Relaxed surfaces of LaPtP (P-6m2)

Miller indices refer to the conventional cell with roughly a = 4.2 Å, c = 4.2 Å. A slab's termination, or an adsorbate's site, needn't be the most stable one. Unless it was free, the lattice is the bulk crystal's, which may come from another functional.

A (10-11) slab (6 La, 6 P and 6 Pt atoms), relaxed in r2SCAN with the first 6 atoms held:
18
Lattice="4.23 0 0 2.115 5.5051 0 0 0 30.224" pbc="T T F"
Pt 4.23 1.351 13.289
La 2.115 3.697 13.745
P 2.115 0.538 14.2
Pt 4.23 4.419 16.023
La 4.23 1.26 16.479
P 2.115 3.606 16.935
Pt 2.115 0.585 8.176
La 4.23 2.893 8.371
P 2.115 5.224 8.437
Pt 2.115 3.82 10.49
La 2.115 0.611 11.064
P 4.23 2.951 11.429
Pt 2.115 2.054 18.815
La 4.23 4.396 19.19
P 4.23 1.181 19.636
Pt 2.115 5.159 21.553
La 2.115 1.986 21.901
P 4.23 4.267 22.186

A (11-22) slab (20 La, 20 P and 20 Pt atoms), relaxed in r2SCAN:
60
Lattice="5.8974 0 0 0 14.6531 0 0 0 30.3774" pbc="T T F"
P 4.694 9.649 7.899
La 1.491 10.822 7.957
Pt 4.353 11.981 8.149
P 2.763 13.488 8.998
Pt 3 8.589 9.241
La 0.029 7.299 9.321
La 5.684 14.534 9.387
P 3.054 6.209 9.52
Pt 2.73 1.079 9.64
P 1.251 2.591 10.65
La 4.289 3.74 10.738
Pt 1.392 4.942 10.713
Pt 1.448 12.256 10.677
P 1.477 9.78 10.809
La 4.377 10.938 10.847
Pt 5.817 1.256 12.195
Pt 5.814 8.551 12.204
P 5.779 13.445 12.213
La 2.835 0.022 12.295
P 5.83 6.131 12.288
La 2.856 7.37 12.283
P 4.282 2.466 13.697
La 1.329 3.713 13.692
Pt 4.275 4.89 13.678
La 1.362 11.005 13.699
Pt 4.31 12.231 13.733
P 4.332 9.776 13.764
La 5.727 0.049 15.189
Pt 2.778 1.257 15.189
P 2.778 6.102 15.189
La 5.727 7.327 15.189
Pt 2.778 8.558 15.189
P 2.778 13.441 15.189
P 1.225 9.776 16.614
Pt 1.246 12.231 16.644
P 1.275 2.466 16.68
La 4.227 3.713 16.686
Pt 1.281 4.89 16.7
La 4.194 11.005 16.678
La 2.721 0.022 18.083
P 5.624 6.131 18.089
La 2.7 7.37 18.094
Pt 5.637 1.256 18.182
Pt 5.64 8.551 18.174
P 5.674 13.445 18.165
La 1.18 10.938 19.53
La 1.268 3.74 19.64
P 4.079 9.78 19.568
P 4.306 2.591 19.728
Pt 4.164 4.942 19.664
Pt 4.108 12.256 19.7
Pt 2.827 1.079 20.737
P 2.502 6.209 20.857
La 5.77 14.534 20.991
La 5.527 7.299 21.056
Pt 2.556 8.589 21.136
P 2.793 13.488 21.38
Pt 1.203 11.981 22.228
La 4.065 10.822 22.421
P 0.862 9.649 22.479

A (0001) slab (8 La, 8 P and 8 Pt atoms), relaxed in r2SCAN:
24
Lattice="4.23 0 0 0 7.3266 0 0 0 32.0775" pbc="T T F"
La 0 7.209 8.204
P 2.115 1.332 9.635
Pt 0 2.413 9.889
Pt 2.115 6.122 9.945
P 0 4.826 9.964
La 0 0.027 11.942
La 2.115 3.654 11.887
P 2.115 1.236 13.944
Pt 0 2.453 14.001
P 0 4.895 14.026
Pt 2.115 6.116 13.979
La 0 0.013 16.039
La 2.115 3.676 16.038
P 2.115 1.232 18.051
Pt 0 2.453 18.099
P 0 4.9 18.133
Pt 2.115 6.117 18.076
La 2.115 3.69 20.135
La 0 7.317 20.191
P 2.115 1.163 22.114
Pt 0 2.459 22.133
Pt 2.115 6.076 22.189
P 0 4.996 22.443
La 2.115 3.545 23.873

A (11-21) slab (16 La, 16 P and 16 Pt atoms), relaxed in r2SCAN:
48
Lattice="7.3266 0 0 0 9.2434 0 0 0 30.6843" pbc="T T F"
La 7.126 0.046 8.098
P 2.275 7.684 8.564
P 6.042 2.637 8.792
Pt 4.653 7.683 8.933
Pt 1.05 2.83 9.132
La 3.617 1.098 9.708
La 0.035 5.596 9.689
Pt 4.984 3.826 10.578
P 2.581 3.77 10.692
P 6.159 8.323 10.703
Pt 1.254 8.427 10.667
La 3.698 6.558 11.541
La 7.325 1.928 11.686
Pt 1.256 4.77 12.44
P 2.481 0.102 12.537
Pt 4.913 0.105 12.507
P 6.147 4.741 12.526
La 3.731 2.916 13.443
La 0.063 7.519 13.477
P 6.137 1.034 14.429
Pt 1.276 1.08 14.422
P 2.479 5.694 14.391
Pt 4.922 5.724 14.383
La 0.052 3.886 15.327
La 3.716 8.479 15.357
Pt 4.939 2.041 16.263
P 2.474 2.087 16.256
Pt 1.259 6.641 16.301
P 6.142 6.67 16.293
La 0.068 0.206 17.241
La 3.726 4.846 17.207
P 6.145 3.019 18.147
Pt 1.25 3.016 18.177
P 2.484 7.624 18.158
Pt 4.919 7.594 18.244
La 3.662 1.194 18.998
La 0.035 5.807 19.143
Pt 4.917 3.937 20.017
P 2.495 4.042 19.982
P 6.244 8.595 19.992
Pt 1.321 8.538 20.107
La 7.28 2.023 20.977
La 3.698 6.768 20.995
Pt 4.713 0.291 21.552
Pt 0.99 4.682 21.751
P 2.379 0.484 21.892
P 5.938 4.681 22.12
La 3.463 3.075 22.587
